Relaxed surfaces of Si2ON2 (Cmc21)

Miller indices refer to the conventional cell with roughly a = 8.9 Å, b = 5.5 Å, c = 4.9 Å. A slab's termination, or an adsorbate's site, needn't be the most stable one. Unless it was free, the lattice is the bulk crystal's, which may come from another functional.

A (110) slab (12 N, 6 O and 12 Si atoms), relaxed in r2SCAN:
30
Lattice="4.8561 0 0 0 5.2256 0 0 0 26.2791" pbc="T T F"
N 0.74 3.462 6.911
Si 2.242 3.822 7.323
O 2.821 0.079 7.449
N 3.196 2.653 8.048
Si 0.035 2.889 8.305
Si 2.435 1.209 8.595
N 0.754 1.393 8.88
O 0.204 3.98 9.54
Si 0.001 0.299 10
N 3.178 0.707 10.064
N 0.752 0.483 11.543
Si 2.427 0.866 11.612
O 2.683 2.378 12.145
N 3.182 4.984 12.702
Si 0.001 5.218 13.021
Si 2.429 3.535 13.258
N 0.754 3.77 13.577
O 0.255 1.149 14.134
Si 4.855 2.662 14.668
N 3.18 3.044 14.736
N 0.75 2.82 16.215
Si 2.429 3.228 16.279
O 2.632 4.773 16.739
N 3.182 2.134 17.399
Si 0.007 2.319 17.684
Si 2.463 0.638 17.974
N 0.768 0.874 18.231
O 0.393 3.449 18.83
Si 4.67 4.931 18.956
N 3.168 0.066 19.368

A (010) slab (16 N, 8 O and 16 Si atoms), relaxed in r2SCAN:
40
Lattice="4.8561 0 0 0 8.8861 0 0 0 23.3568" pbc="T T F"
O 0.398 0 6.847
N 3.178 1.912 6.844
N 3.178 6.974 6.844
Si 4.667 1.466 7.217
Si 4.667 7.42 7.217
O 2.52 4.443 7.771
Si 2.458 2.837 8.036
Si 2.458 6.049 8.036
N 0.789 2.37 8.255
N 0.789 6.516 8.255
N 3.192 2.53 9.616
N 3.192 6.357 9.616
Si 0.014 2.867 9.749
Si 0.014 6.019 9.749
O 0.315 4.443 9.984
O 2.692 0 10.513
Si 2.447 1.582 10.843
Si 2.447 7.305 10.843
N 0.768 1.946 10.995
N 0.768 6.94 10.995
N 3.196 1.946 12.362
N 3.196 6.94 12.362
Si 0.019 1.582 12.513
Si 0.019 7.305 12.513
O 0.264 0 12.843
O 2.743 4.443 13.373
Si 2.442 2.867 13.608
Si 2.442 6.019 13.608
N 0.764 2.53 13.74
N 0.764 6.357 13.74
N 3.217 2.37 15.102
N 3.217 6.516 15.102
Si 0.03 2.837 15.321
Si 0.03 6.049 15.321
O 0.092 4.443 15.585
Si 2.239 1.466 16.14
Si 2.239 7.42 16.14
O 2.826 0 16.51
N 0.75 1.912 16.513
N 0.75 6.974 16.513

A (100) slab (12 N, 6 O and 12 Si atoms), relaxed in r2SCAN:
30
Lattice="4.8561 0 0 0 5.5013 0 0 0 27.0491" pbc="T T F"
O 2.724 1.127 6.781
Si 2.467 0.835 8.245
N 0.784 0.641 8.842
Si 4.816 4.721 8.782
N 3.175 4.764 8.833
N 0.77 3.365 9.296
N 3.167 1.984 9.432
Si 4.833 1.875 9.726
Si 2.443 3.491 9.727
O 0.278 1.625 11.308
O 2.611 3.9 11.294
Si 4.848 1.925 12.88
Si 2.408 3.575 12.87
N 3.17 2.067 13.238
N 0.74 3.434 13.264
N 0.742 0.684 13.811
N 3.168 4.818 13.785
Si 2.42 0.825 14.169
Si 4.836 4.677 14.179
O 2.706 1.125 15.741
O 0.183 4.352 15.756
Si 2.405 0.875 17.323
Si 0.015 4.761 17.322
N 0.739 0.767 17.618
N 3.198 4.887 17.753
N 3.212 2.109 18.207
N 0.747 3.488 18.216
Si 2.388 3.531 18.267
Si 0.039 1.916 18.804
O 0.296 1.624 20.268

A (221) slab (20 N, 10 O and 20 Si atoms), relaxed in r2SCAN with the first 20 atoms held:
50
Lattice="5.2256 0 0 2.3298 10.7798 0 0 0 24.6447" pbc="T T F"
O 5.182 3.154 10.357
N 3.782 0.802 10.808
N 6.831 8.891 10.8
O 1.176 0.111 11.079
N 2.575 3.372 11.067
N 1.856 6.064 11.074
Si 4.02 2.449 11.247
Si 7.222 10.43 11.463
Si 6.691 7.542 11.864
Si 2.338 4.743 12.08
O 5.182 7.529 12.465
N 4.501 2.486 12.907
N 3.782 5.177 12.915
O 1.176 4.486 13.186
N 2.575 7.747 13.174
N 7.082 10.439 13.181
Si 4.02 6.824 13.354
Si 4.892 4.025 13.57
Si 4.361 1.137 13.971
Si 2.338 9.118 14.187
N 4.237 7.259 7.477
Si 3.933 8.734 8.05
O 2.492 9.457 8.207
Si 5.158 6.144 8.438
N 1.21 4.722 8.717
N 6.506 7.175 8.787
N 1.854 1.737 8.947
N 5.021 9.706 8.925
Si 6.498 8.824 9.113
O 3.88 5.639 9.375
Si 2.26 5.897 9.388
Si 1.404 3.191 9.624
Si 2.314 0.442 9.876
O 2.85 1.101 14.577
N 4.455 6.867 15.044
N 3.774 9.55 15.076
N 5.486 1.351 15.317
N 4.808 4.062 15.327
O 6.435 8.88 15.369
Si 1.715 0.419 15.544
Si 4.923 8.414 15.535
Si 4.7 5.586 16.161
Si 5.372 2.755 16.275
N 1.681 3.266 17.043
N 2.271 0.51 17.131
Si 1.944 4.956 17.117
N 5.997 6.022 17.102
O 3.45 5.396 17.228
Si 2.803 2.006 17.291
O 4.295 2.534 17.531
